Relaxed structures from a DFT study of interstitial B at the 1/2⟨110⟩ 60° dislocation in Rh (Fm-3m)

They can include metastable forms and reference structures, such as a clean host or a free molecule. Learned potentials proposed many of the starting structures, and made any amorphous part.

The defect in the dipole's cell (BRh630), relaxed in PBEsol with the first 411 atoms held:
631
Lattice="40.6923 0 -0.6684 1.2043 26.2167 0.6924 0 0 8.0214" pbc="T T T"
Rh 39.639 9.877 -0.299
Rh 38.204 7.618 -0.202
Rh 35.098 9.699 -0.171
Rh 36.579 11.949 -0.233
Rh 33.527 14.043 -0.163
Rh 33.828 0.95 -0.06
Rh 30.61 3.037 -0.112
Rh 35.337 3.162 -0.056
Rh 27.461 5.187 -0.125
Rh 32.133 5.243 -0.098
Rh 36.815 5.379 -0.078
Rh 24.398 7.395 -0.107
Rh 29.011 7.377 -0.102
Rh 19.806 7.525 -0.113
Rh 33.62 7.463 -0.122
Rh 25.966 9.565 -0.075
Rh 30.534 9.587 -0.102
Rh 21.406 9.667 -0.066
Rh 32.038 11.811 -0.119
Rh 38.6 1.124 0.007
Rh 40.088 3.338 0.003
Rh 2.021 7.829 0.24
Rh 0.868 5.543 0.703
Rh 35.343 20.712 0.672
Rh 36.815 22.917 0.705
Rh 38.303 25.131 0.701
Rh 2.701 1.299 0.774
Rh 40.088 20.876 0.786
Rh 41.566 23.092 0.764
Rh 7.524 1.367 0.937
Rh 4.237 3.482 0.891
Rh 40.325 14.306 0.942
Rh 38.699 18.637 0.91
Rh 12.33 1.321 1.006
Rh 9.119 3.534 1.036
Rh 40.47 7.722 1.049
Rh 38.845 12.043 1.031
Rh 37.264 16.377 1.008
Rh 13.991 3.427 1.091
Rh 5.761 5.64 1.101
Rh 37.373 9.78 1.11
Rh 35.793 14.118 1.095
Rh 34.191 18.426 1.138
Rh 29.797 5.202 1.227
Rh 34.471 5.305 1.249
Rh 15.682 5.508 1.171
Rh 10.679 5.668 1.161
Rh 22.096 7.448 1.227
Rh 26.704 7.371 1.234
Rh 31.317 7.41 1.23
Rh 35.918 7.533 1.186
Rh 17.535 7.624 1.223
Rh 13.092 7.872 1.235
Rh 32.817 9.634 1.207
Rh 34.31 11.87 1.167
Rh 36.211 1.033 1.312
Rh 32.972 3.09 1.255
Rh 37.709 3.246 1.306
Rh 39.172 5.462 1.281
Rh 8.712 7.89 1.279
Rh 23.683 9.601 1.267
Rh 28.251 9.561 1.252
Rh 19.139 9.757 1.275
Rh 14.644 9.988 1.295
Rh 10.167 10.113 1.344
Rh 29.769 11.771 1.255
Rh 16.198 12.118 1.341
Rh 4.257 7.856 1.431
Rh 5.706 10.07 1.444
Rh 7.198 12.293 1.428
Rh 11.697 12.292 1.371
Rh 13.247 14.443 1.402
Rh 8.709 14.504 1.432
Rh 2.382 25.305 1.436
Rh 2.685 12.212 1.54
Rh 4.172 14.444 1.496
Rh 1.112 16.556 1.548
Rh 5.676 16.668 1.478
Rh 10.244 16.691 1.451
Rh 2.59 18.792 1.498
Rh 7.199 18.879 1.478
Rh 11.812 18.861 1.483
Rh 4.077 21.012 1.474
Rh 8.749 21.069 1.501
Rh 5.6 23.218 1.488
Rh 7.151 25.407 1.544
Rh 1.209 9.975 1.613
Rh 10.326 23.24 1.551
Rh 11.919 25.398 1.622
Rh 35.906 25.035 1.999
Rh 0.304 1.219 2.051
Rh 1.797 3.434 2.077
Rh 37.731 20.793 2.1
Rh 39.194 23.009 2.075
Rh 40.692 25.222 2.07
Rh 5.11 1.342 2.204
Rh 40.986 18.722 2.196
Rh 9.931 1.367 2.315
Rh 6.673 3.512 2.323
Rh 3.327 5.594 2.303
Rh 41.111 12.137 2.288
Rh 39.531 16.474 2.272
Rh 36.434 18.532 2.334
Rh 11.568 3.517 2.406
Rh 39.639 9.877 2.374
Rh 36.579 11.949 2.441
Rh 38.059 14.212 2.351
Rh 35.003 16.28 2.438
Rh 27.461 5.187 2.549
Rh 18.073 5.403 2.511
Rh 13.223 5.612 2.504
Rh 8.193 5.663 2.482
Rh 38.204 7.618 2.472
Rh 35.098 9.699 2.502
Rh 33.527 14.043 2.511
Rh 33.828 0.95 2.613
Rh 30.61 3.037 2.562
Rh 35.337 3.162 2.617
Rh 32.133 5.243 2.576
Rh 36.815 5.379 2.596
Rh 24.398 7.395 2.567
Rh 29.011 7.377 2.572
Rh 19.806 7.525 2.561
Rh 33.62 7.463 2.552
Rh 15.296 7.746 2.563
Rh 10.905 7.923 2.589
Rh 25.966 9.565 2.599
Rh 30.534 9.587 2.572
Rh 21.406 9.667 2.608
Rh 16.886 9.868 2.619
Rh 32.038 11.811 2.554
Rh 38.6 1.124 2.681
Rh 40.088 3.338 2.677
Rh 6.492 7.859 2.666
Rh 7.936 10.096 2.723
Rh 12.404 10.082 2.652
Rh 18.446 12.002 2.666
Rh 13.949 12.223 2.691
Rh 9.446 12.31 2.731
Rh 15.511 14.36 2.73
Rh 4.946 12.263 2.812
Rh 6.442 14.485 2.795
Rh 10.978 14.492 2.751
Rh 3.393 16.621 2.843
Rh 7.96 16.694 2.798
Rh 12.528 16.655 2.783
Rh 4.893 18.845 2.82
Rh 9.506 18.885 2.816
Rh 1.739 20.95 2.801
Rh 6.413 21.054 2.822
Rh 3.238 23.165 2.794
Rh 4.764 25.371 2.82
Rh 2.021 7.829 2.913
Rh 3.464 10.04 2.855
Rh 1.901 14.385 2.884
Rh 11.086 21.055 2.852
Rh 7.963 23.243 2.859
Rh 12.687 23.206 2.908
Rh 9.538 25.418 2.928
Rh 35.343 20.712 3.346
Rh 2.701 1.299 3.447
Rh 0.868 5.543 3.376
Rh 36.815 22.917 3.379
Rh 41.566 23.092 3.438
Rh 38.303 25.131 3.375
Rh 40.088 20.876 3.459
Rh 7.524 1.367 3.611
Rh 4.237 3.482 3.565
Rh 40.325 14.306 3.616
Rh 38.699 18.637 3.584
Rh 12.33 1.321 3.679
Rh 9.119 3.534 3.71
Rh 40.47 7.722 3.722
Rh 38.845 12.043 3.705
Rh 37.264 16.377 3.682
Rh 13.991 3.427 3.765
Rh 15.682 5.508 3.845
Rh 5.761 5.64 3.775
Rh 10.679 5.668 3.835
Rh 37.373 9.78 3.784
Rh 34.31 11.87 3.84
Rh 35.793 14.118 3.769
Rh 34.191 18.426 3.811
Rh 32.972 3.09 3.929
Rh 29.797 5.202 3.901
Rh 34.471 5.305 3.923
Rh 22.096 7.448 3.901
Rh 26.704 7.371 3.908
Rh 31.317 7.41 3.904
Rh 35.918 7.533 3.86
Rh 17.535 7.624 3.897
Rh 13.092 7.872 3.909
Rh 23.683 9.601 3.941
Rh 28.251 9.561 3.926
Rh 32.817 9.634 3.881
Rh 19.139 9.757 3.949
Rh 29.769 11.771 3.929
Rh 36.211 1.033 3.985
Rh 37.709 3.246 3.98
Rh 39.172 5.462 3.955
Rh 8.712 7.89 3.953
Rh 14.644 9.988 3.969
Rh 10.167 10.113 4.018
Rh 16.198 12.118 4.015
Rh 11.697 12.292 4.044
Rh 4.257 7.856 4.105
Rh 5.706 10.07 4.117
Rh 7.198 12.293 4.102
Rh 13.247 14.443 4.076
Rh 8.709 14.504 4.106
Rh 10.244 16.691 4.125
Rh 4.077 21.012 4.148
Rh 2.382 25.305 4.11
Rh 2.685 12.212 4.213
Rh 4.172 14.444 4.17
Rh 1.112 16.556 4.222
Rh 5.676 16.668 4.152
Rh 2.59 18.792 4.172
Rh 7.199 18.879 4.152
Rh 11.812 18.861 4.156
Rh 8.749 21.069 4.175
Rh 5.6 23.218 4.161
Rh 10.326 23.24 4.225
Rh 7.151 25.407 4.217
Rh 1.209 9.975 4.286
Rh 11.919 25.398 4.295
Rh 0.304 1.219 4.725
Rh 39.194 23.009 4.749
Rh 35.906 25.035 4.672
Rh 40.692 25.222 4.744
Rh 1.797 3.434 4.751
Rh 37.731 20.793 4.774
Rh 5.11 1.342 4.877
Rh 39.531 16.474 4.946
Rh 40.986 18.722 4.87
Rh 9.931 1.367 4.989
Rh 6.672 3.512 4.996
Rh 3.327 5.594 4.977
Rh 39.639 9.877 5.048
Rh 41.111 12.137 4.962
Rh 38.059 14.212 5.025
Rh 36.434 18.532 5.008
Rh 11.568 3.517 5.079
Rh 38.204 7.618 5.146
Rh 36.579 11.949 5.114
Rh 35.003 16.28 5.112
Rh 30.61 3.037 5.236
Rh 27.461 5.187 5.223
Rh 32.133 5.243 5.25
Rh 18.073 5.403 5.184
Rh 13.223 5.612 5.177
Rh 8.193 5.663 5.156
Rh 24.398 7.395 5.241
Rh 29.011 7.377 5.246
Rh 19.806 7.525 5.234
Rh 33.62 7.463 5.226
Rh 15.296 7.746 5.237
Rh 30.534 9.587 5.246
Rh 35.098 9.699 5.176
Rh 32.038 11.811 5.228
Rh 33.527 14.043 5.185
Rh 33.828 0.95 5.287
Rh 35.337 3.162 5.291
Rh 40.088 3.338 5.35
Rh 36.815 5.379 5.27
Rh 6.492 7.859 5.34
Rh 10.905 7.923 5.263
Rh 25.966 9.565 5.272
Rh 21.406 9.667 5.282
Rh 16.886 9.868 5.293
Rh 12.404 10.082 5.325
Rh 18.446 12.002 5.34
Rh 38.6 1.124 5.354
Rh 7.936 10.096 5.397
Rh 13.949 12.223 5.365
Rh 9.446 12.31 5.404
Rh 15.511 14.36 5.403
Rh 10.978 14.492 5.425
Rh 3.464 10.04 5.529
Rh 4.946 12.263 5.486
Rh 6.442 14.485 5.469
Rh 3.393 16.621 5.517
Rh 7.96 16.694 5.472
Rh 12.528 16.655 5.456
Rh 4.893 18.845 5.494
Rh 9.506 18.885 5.49
Rh 1.739 20.95 5.475
Rh 6.413 21.054 5.496
Rh 11.086 21.055 5.526
Rh 3.238 23.165 5.468
Rh 7.963 23.243 5.533
Rh 4.764 25.371 5.494
Rh 2.021 7.829 5.587
Rh 1.901 14.385 5.557
Rh 12.687 23.206 5.582
Rh 9.538 25.418 5.602
Rh 0.868 5.543 6.05
Rh 35.343 20.712 6.02
Rh 38.303 25.131 6.049
Rh 2.701 1.299 6.121
Rh 40.088 20.876 6.133
Rh 36.815 22.917 6.052
Rh 41.566 23.092 6.112
Rh 4.237 3.482 6.239
Rh 7.524 1.367 6.284
Rh 40.325 14.306 6.29
Rh 38.699 18.637 6.258
Rh 12.33 1.321 6.353
Rh 13.991 3.427 6.438
Rh 9.119 3.534 6.383
Rh 5.761 5.64 6.449
Rh 40.47 7.722 6.396
Rh 38.845 12.043 6.378
Rh 35.793 14.118 6.442
Rh 37.264 16.377 6.356
Rh 15.682 5.508 6.518
Rh 10.679 5.668 6.509
Rh 35.918 7.533 6.533
Rh 37.373 9.78 6.457
Rh 34.31 11.87 6.514
Rh 34.191 18.426 6.485
Rh 32.972 3.09 6.603
Rh 29.797 5.202 6.575
Rh 34.471 5.305 6.596
Rh 39.172 5.462 6.629
Rh 22.096 7.448 6.574
Rh 26.704 7.371 6.581
Rh 31.317 7.41 6.577
Rh 17.535 7.624 6.571
Rh 8.712 7.89 6.627
Rh 13.092 7.872 6.583
Rh 23.683 9.601 6.614
Rh 28.251 9.561 6.599
Rh 32.817 9.634 6.554
Rh 19.139 9.757 6.622
Rh 14.644 9.988 6.643
Rh 29.769 11.771 6.602
Rh 36.211 1.033 6.659
Rh 37.709 3.246 6.654
Rh 10.167 10.113 6.691
Rh 16.198 12.118 6.689
Rh 11.697 12.292 6.718
Rh 4.257 7.856 6.778
Rh 5.706 10.071 6.791
Rh 7.198 12.293 6.775
Rh 4.172 14.444 6.843
Rh 13.247 14.443 6.75
Rh 8.709 14.504 6.78
Rh 5.676 16.668 6.826
Rh 10.244 16.691 6.799
Rh 2.59 18.792 6.846
Rh 7.199 18.879 6.826
Rh 11.812 18.861 6.83
Rh 4.077 21.012 6.821
Rh 8.749 21.069 6.848
Rh 5.6 23.218 6.835
Rh 2.382 25.305 6.784
Rh 2.685 12.212 6.887
Rh 1.112 16.556 6.895
Rh 10.326 23.24 6.898
Rh 7.151 25.407 6.891
Rh 1.209 9.975 6.96
Rh 11.919 25.398 6.969
Rh 35.906 25.035 7.346
Rh 0.304 1.219 7.398
Rh 1.797 3.434 7.424
Rh 37.731 20.793 7.447
Rh 39.194 23.009 7.422
Rh 40.692 25.222 7.417
Rh 40.986 18.722 7.544
Rh 5.11 1.342 7.551
Rh 41.111 12.137 7.635
Rh 39.531 16.474 7.62
Rh 9.931 1.367 7.662
Rh 6.672 3.512 7.67
Rh 3.327 5.594 7.651
Rh 38.059 14.212 7.698
Rh 36.434 18.532 7.681
Rh 11.568 3.517 7.753
Rh 8.193 5.663 7.829
Rh 35.003 16.28 7.785
Rh 18.073 5.403 7.858
Rh 13.223 5.612 7.851
Rh 15.296 7.746 7.911
Rh 10.905 7.924 7.936
Rh 6.492 7.859 8.014
Rh 16.886 9.868 7.967
Rh 12.404 10.082 7.999
Rh 18.446 12.002 8.014
Rh 13.949 12.223 8.038
Rh 7.936 10.096 8.07
Rh 9.446 12.31 8.078
Rh 15.511 14.36 8.078
Rh 6.442 14.485 8.143
Rh 10.978 14.492 8.1
Rh 7.96 16.694 8.146
Rh 12.528 16.655 8.131
Rh 1.739 20.95 8.149
Rh 3.238 23.165 8.142
Rh 3.464 10.04 8.202
Rh 4.946 12.263 8.16
Rh 1.901 14.385 8.232
Rh 3.393 16.621 8.191
Rh 4.893 18.845 8.168
Rh 9.506 18.885 8.164
Rh 6.413 21.054 8.171
Rh 11.086 21.055 8.2
Rh 7.963 23.243 8.207
Rh 4.764 25.371 8.168
Rh 12.687 23.206 8.256
Rh 9.538 25.418 8.276
Rh 19.519 1.014 -0.281
Rh 24.293 0.857 -0.241
Rh 29.063 0.852 -0.165
Rh 25.886 3.016 -0.174
Rh 21.156 3.118 -0.211
Rh 22.784 5.244 -0.15
Rh 27.503 11.748 -0.057
Rh 29.015 13.96 -0.052
Rh 22.964 11.81 -0.027
Rh 24.516 13.952 0.005
Rh 26.049 16.131 0.031
Rh 23.13 18.342 0.143
Rh 27.502 18.368 0.094
Rh 25.581 20.564 0.225
Rh 30.468 20.616 0.282
Rh 27.123 22.72 0.345
Rh 22.192 22.833 0.307
Rh 23.874 24.935 0.373
Rh 28.701 24.894 0.448
Rh 31.991 22.776 0.49
Rh 33.516 24.958 0.603
Rh 17.126 1.122 1.042
Rh 26.674 0.838 1.125
Rh 21.911 0.92 1.071
Rh 23.523 3.05 1.143
Rh 18.779 3.209 1.115
Rh 31.45 0.887 1.23
Rh 28.247 3.013 1.191
Rh 25.124 5.202 1.198
Rh 20.435 5.314 1.179
Rh 31.267 13.99 1.237
Rh 32.748 16.213 1.194
Rh 25.235 11.758 1.298
Rh 20.699 11.894 1.32
Rh 26.767 13.94 1.319
Rh 28.276 16.158 1.325
Rh 22.261 14.027 1.359
Rh 17.765 14.255 1.384
Rh 23.812 16.149 1.4
Rh 19.324 16.388 1.431
Rh 14.805 16.588 1.442
Rh 29.723 18.392 1.379
Rh 25.308 18.312 1.458
Rh 20.919 18.516 1.487
Rh 16.401 18.731 1.49
Rh 18.102 20.854 1.544
Rh 13.418 21.011 1.527
Rh 22.971 20.631 1.552
Rh 28.05 20.591 1.57
Rh 24.63 22.709 1.641
Rh 19.795 22.953 1.612
Rh 15.045 23.143 1.587
Rh 29.565 22.75 1.732
Rh 26.285 24.883 1.743
Rh 21.468 25.039 1.689
Rh 16.681 25.252 1.659
Rh 32.898 20.661 1.757
Rh 31.112 24.917 1.85
Rh 34.421 22.823 1.972
Rh 24.293 0.858 2.429
Rh 19.518 1.015 2.393
Rh 14.729 1.23 2.363
Rh 16.391 3.316 2.442
Rh 29.065 0.853 2.508
Rh 25.885 3.017 2.5
Rh 21.156 3.117 2.464
Rh 22.784 5.244 2.524
Rh 27.503 11.748 2.617
Rh 22.964 11.809 2.647
Rh 29.015 13.96 2.621
Rh 30.507 16.182 2.604
Rh 31.957 18.395 2.614
Rh 24.516 13.951 2.681
Rh 20.012 14.138 2.709
Rh 26.049 16.131 2.705
Rh 21.565 16.261 2.754
Rh 17.072 16.498 2.775
Rh 23.127 18.349 2.807
Rh 27.503 18.365 2.768
Rh 18.672 18.63 2.825
Rh 14.111 18.807 2.824
Rh 25.589 20.567 2.865
Rh 20.461 20.753 2.876
Rh 15.755 20.943 2.873
Rh 22.196 22.835 2.945
Rh 17.415 23.055 2.937
Rh 30.472 20.614 2.954
Rh 27.145 22.718 3.018
Rh 23.866 24.94 3.047
Rh 19.069 25.148 3.01
Rh 14.298 25.34 2.98
Rh 28.706 24.896 3.117
Rh 31.992 22.776 3.163
Rh 33.517 24.959 3.276
Rh 21.909 0.919 3.744
Rh 17.126 1.122 3.716
Rh 26.679 0.844 3.797
Rh 23.523 3.05 3.816
Rh 18.78 3.208 3.789
Rh 31.451 0.888 3.904
Rh 28.25 3.017 3.865
Rh 25.124 5.201 3.871
Rh 20.436 5.313 3.853
Rh 31.267 13.991 3.911
Rh 32.748 16.213 3.868
Rh 25.235 11.759 3.973
Rh 20.7 11.895 3.994
Rh 26.767 13.94 3.993
Rh 22.261 14.028 4.033
Rh 28.277 16.152 3.998
Rh 17.764 14.252 4.057
Rh 23.811 16.157 4.07
Rh 19.325 16.389 4.104
Rh 14.805 16.588 4.116
Rh 25.306 18.326 4.131
Rh 29.727 18.388 4.051
Rh 20.919 18.519 4.162
Rh 16.4 18.73 4.163
Rh 22.83 20.564 4.157
Rh 28.072 20.588 4.242
Rh 18.101 20.854 4.213
Rh 13.418 21.011 4.202
Rh 24.741 22.793 4.237
Rh 19.798 22.949 4.281
Rh 15.046 23.143 4.261
Rh 16.681 25.251 4.333
Rh 32.895 20.661 4.43
Rh 29.573 22.75 4.405
Rh 26.311 24.902 4.423
Rh 21.473 25.035 4.357
Rh 31.117 24.92 4.523
Rh 34.419 22.823 4.646
Rh 14.729 1.23 5.037
Rh 24.295 0.861 5.105
Rh 19.519 1.012 5.067
Rh 21.157 3.115 5.138
Rh 16.391 3.316 5.115
Rh 29.067 0.855 5.182
Rh 25.886 3.017 5.174
Rh 22.784 5.244 5.198
Rh 27.503 11.748 5.291
Rh 22.964 11.81 5.321
Rh 29.015 13.96 5.295
Rh 30.507 16.181 5.279
Rh 31.958 18.394 5.289
Rh 24.515 13.956 5.353
Rh 20.012 14.14 5.383
Rh 26.048 16.135 5.378
Rh 21.565 16.261 5.428
Rh 17.071 16.497 5.449
Rh 27.513 18.354 5.438
Rh 23.127 18.347 5.489
Rh 18.671 18.629 5.501
Rh 14.111 18.807 5.497
Rh 15.76 20.943 5.546
Rh 25.682 20.538 5.553
Rh 30.474 20.612 5.63
Rh 20.427 20.741 5.555
B 23.878 21.584 5.61
Rh 22.151 22.853 5.636
Rh 17.414 23.056 5.61
Rh 27.176 22.74 5.695
Rh 23.882 24.95 5.72
Rh 19.07 25.146 5.684
Rh 14.297 25.34 5.653
Rh 31.988 22.777 5.838
Rh 28.716 24.905 5.793
Rh 33.516 24.959 5.951
Rh 21.908 0.918 6.421
Rh 17.126 1.121 6.389
Rh 26.678 0.843 6.474
Rh 23.524 3.049 6.491
Rh 28.249 3.016 6.54
Rh 18.779 3.208 6.463
Rh 25.124 5.201 6.546
Rh 20.435 5.314 6.526
Rh 32.748 16.213 6.542
Rh 31.451 0.887 6.578
Rh 25.235 11.759 6.646
Rh 31.267 13.99 6.585
Rh 20.699 11.895 6.667
Rh 26.766 13.941 6.666
Rh 22.261 14.027 6.707
Rh 17.764 14.252 6.731
Rh 23.811 16.155 6.747
Rh 28.277 16.152 6.674
Rh 29.725 18.39 6.727
Rh 19.324 16.388 6.779
Rh 14.805 16.588 6.79
Rh 25.308 18.322 6.808
Rh 20.917 18.517 6.836
Rh 16.399 18.73 6.837
Rh 28.062 20.591 6.921
Rh 18.099 20.854 6.892
Rh 13.42 21.011 6.874
Rh 15.046 23.143 6.935
Rh 22.787 20.56 6.974
Rh 19.795 22.95 6.962
Rh 21.475 25.032 7.04
Rh 16.681 25.252 7.007
Rh 32.894 20.661 7.104
Rh 24.716 22.785 7.063
Rh 29.566 22.751 7.084
Rh 26.307 24.899 7.085
Rh 31.113 24.919 7.199
Rh 34.42 22.823 7.319
Rh 14.729 1.23 7.711
Rh 16.391 3.316 7.789
Rh 30.507 16.182 7.953
Rh 31.957 18.396 7.964
Rh 20.012 14.138 8.056
Rh 21.565 16.259 8.103
Rh 17.071 16.498 8.123
Rh 18.671 18.63 8.176
Rh 14.111 18.807 8.172
Rh 20.444 20.755 8.242
Rh 15.756 20.943 8.221
Rh 17.415 23.056 8.284
Rh 14.297 25.341 8.327
Rh 19.07 25.148 8.358
